Relaxed structures from a DFT study of atomic H adsorbed on Si(111), with one F on each top Si atom

They can include metastable forms and reference structures, such as a clean host or a free molecule. Learned potentials proposed many of the starting structures, and made any amorphous part.

A slab (F9H10Si54, net moment 1 μB), relaxed in r2SCAN+rVV10 with the first 27 atoms held:
73
Lattice="11.531 0 0 -5.7655 9.9862 0 0 0 27" pbc="T T F"
H 1.922 1.11 5
H 5.766 1.11 5
H 9.609 1.11 5
H 0 4.438 5
H 3.844 4.438 5
H 7.687 4.438 5
H -1.922 7.767 5
H 1.922 7.767 5
H 5.766 7.767 5
Si 1.922 1.11 6.495
Si 5.766 1.11 6.495
Si 9.609 1.11 6.495
Si 0 4.438 6.495
Si 3.844 4.438 6.495
Si 7.687 4.438 6.495
Si -1.922 7.767 6.495
Si 1.922 7.767 6.495
Si 5.766 7.767 6.495
Si 0 0 7.28
Si 3.844 0 7.28
Si 7.687 0 7.28
Si -1.922 3.329 7.28
Si 1.922 3.329 7.28
Si 5.766 3.329 7.28
Si -3.844 6.657 7.28
Si 0 6.657 7.28
Si 3.844 6.657 7.28
Si 7.688 0.001 9.639
Si 1.922 3.318 9.606
Si 5.774 3.33 9.63
Si 9.602 3.33 9.63
Si -3.844 6.663 9.629
Si -0.005 6.663 9.624
Si 3.849 6.663 9.624
Si -1.909 9.979 9.638
Si 5.754 9.979 9.638
Si 0.001 2.224 10.393
Si 3.844 2.224 10.393
Si 7.688 2.217 10.439
Si 1.922 5.544 10.36
Si -1.923 5.55 10.414
Si 5.768 5.55 10.414
Si -3.843 8.883 10.418
Si 0.016 8.869 10.452
Si 3.83 8.87 10.452
Si 0.016 2.263 12.735
Si 3.83 2.265 12.735
Si 1.922 5.545 12.673
Si 7.687 2.203 12.805
Si -1.936 5.561 12.769
Si 5.78 5.564 12.77
Si -3.842 8.906 12.774
Si 0.002 8.865 12.819
Si 3.846 8.868 12.819
Si 5.72 1.135 13.532
Si 9.655 1.137 13.534
Si 1.924 1.15 13.514
Si 7.687 4.431 13.535
Si 0.013 4.492 13.501
Si 3.832 4.493 13.501
Si -1.936 7.776 13.544
Si 5.784 7.779 13.544
Si 1.924 8.247 14.038
H 1.929 6.999 14.847
F 1.924 1.157 15.116
F 5.597 1.212 15.126
F 9.778 1.216 15.127
F 0.059 4.496 15.103
F 3.787 4.495 15.103
F 7.688 4.454 15.138
F -1.948 7.754 15.147
F 5.795 7.757 15.147
F 1.923 9.393 15.182

A slab (F9H10Si54, net moment 1 μB), relaxed in r2SCAN+rVV10 with the first 27 atoms held:
73
Lattice="11.531 0 0 -5.7655 9.9862 0 0 0 27" pbc="T T F"
H 1.922 1.11 5
H 5.766 1.11 5
H 9.609 1.11 5
H 0 4.438 5
H 3.844 4.438 5
H 7.687 4.438 5
H -1.922 7.767 5
H 1.922 7.767 5
H 5.766 7.767 5
Si 1.922 1.11 6.495
Si 5.766 1.11 6.495
Si 9.609 1.11 6.495
Si 0 4.438 6.495
Si 3.844 4.438 6.495
Si 7.687 4.438 6.495
Si -1.922 7.767 6.495
Si 1.922 7.767 6.495
Si 5.766 7.767 6.495
Si 0 0 7.28
Si 3.844 0 7.28
Si 7.687 0 7.28
Si -1.922 3.329 7.28
Si 1.922 3.329 7.28
Si 5.766 3.329 7.28
Si -3.844 6.657 7.28
Si 0 6.657 7.28
Si 3.844 6.657 7.28
Si 3.857 0.007 9.606
Si 11.529 0.001 9.623
Si 1.915 3.33 9.629
Si 5.764 3.344 9.639
Si 9.603 3.325 9.629
Si -0.002 6.65 9.629
Si 3.843 6.656 9.636
Si 7.687 6.654 9.624
Si 1.935 9.976 9.639
Si -0.006 2.216 10.416
Si 3.84 2.217 10.399
Si 7.681 2.214 10.417
Si -1.927 5.543 10.417
Si 1.921 5.546 10.427
Si 5.767 5.568 10.447
Si -3.834 8.881 10.364
Si -0.003 8.872 10.399
Si 3.864 8.866 10.447
Si 3.801 2.174 12.745
Si -3.832 8.881 12.676
Si -0.059 8.86 12.745
Si -0.028 2.212 12.773
Si 7.655 2.198 12.772
Si -1.943 5.525 12.773
Si 1.917 5.545 12.787
Si 5.752 5.542 12.812
Si 3.838 8.867 12.811
Si 1.874 1.065 13.513
Si 5.725 1.084 13.518
Si 9.583 1.105 13.547
Si -0.011 4.431 13.532
Si 3.826 4.379 13.516
Si 7.67 4.413 13.547
Si -1.984 7.745 13.512
Si 1.866 7.782 13.515
Si 5.252 7.468 14.068
F 6.416 8.138 14.963
F 1.904 1.051 15.112
F 5.729 1.086 15.121
F 9.59 1.123 15.15
F 3.828 4.311 15.12
F -0.013 4.429 15.135
H 4.334 6.941 15.113
F -1.98 7.779 15.112
F 1.81 7.817 15.119
F 7.69 4.41 15.15

A slab (F9H10Si54, net moment 1 μB), relaxed in r2SCAN+rVV10 with the first 27 atoms held:
73
Lattice="11.531 0 0 -5.7655 9.9862 0 0 0 27" pbc="T T F"
H 1.922 1.11 5
H 5.766 1.11 5
H 9.609 1.11 5
H 0 4.438 5
H 3.844 4.438 5
H 7.687 4.438 5
H -1.922 7.767 5
H 1.922 7.767 5
H 5.766 7.767 5
Si 1.922 1.11 6.495
Si 5.766 1.11 6.495
Si 9.609 1.11 6.495
Si 0 4.438 6.495
Si 3.844 4.438 6.495
Si 7.687 4.438 6.495
Si -1.922 7.767 6.495
Si 1.922 7.767 6.495
Si 5.766 7.767 6.495
Si 0 0 7.28
Si 3.844 0 7.28
Si 7.687 0 7.28
Si -1.922 3.329 7.28
Si 1.922 3.329 7.28
Si 5.766 3.329 7.28
Si -3.844 6.657 7.28
Si 0 6.657 7.28
Si 3.844 6.657 7.28
Si 0.001 0.001 9.628
Si 3.843 0 9.62
Si 7.689 0.001 9.628
Si -1.921 3.328 9.629
Si 1.925 3.331 9.633
Si 5.763 3.335 9.634
Si 0 6.655 9.625
Si 3.846 6.652 9.634
Si 7.686 6.656 9.626
Si 0.002 2.22 10.415
Si 3.845 2.212 10.413
Si 7.686 2.221 10.412
Si -1.922 5.548 10.41
Si 1.919 5.552 10.422
Si 5.771 5.552 10.436
Si -3.841 8.875 10.404
Si -0.001 8.876 10.4
Si 3.845 8.874 10.411
Si 0.001 2.219 12.773
Si 3.842 2.222 12.769
Si 7.686 2.22 12.767
Si -1.923 5.546 12.765
Si 1.932 5.54 12.783
Si 5.756 5.545 12.802
Si -3.845 8.876 12.755
Si -0.011 8.881 12.752
Si 3.849 8.878 12.768
Si 1.925 1.106 13.524
Si 5.764 1.111 13.522
Si 9.607 1.111 13.525
Si 0 4.44 13.529
Si 3.844 4.426 13.503
Si 7.688 4.436 13.534
Si -1.925 7.765 13.518
Si 1.914 7.774 13.496
Si 5.771 7.772 13.539
F 1.925 1.099 15.128
F 5.772 1.096 15.126
F 9.602 1.1 15.13
F -0.001 4.448 15.134
F 7.712 4.423 15.138
F -1.914 7.77 15.122
F 1.888 7.816 15.126
F 5.805 7.844 15.139
F 3.635 6.013 15.956
H 3.008 6.699 16.015
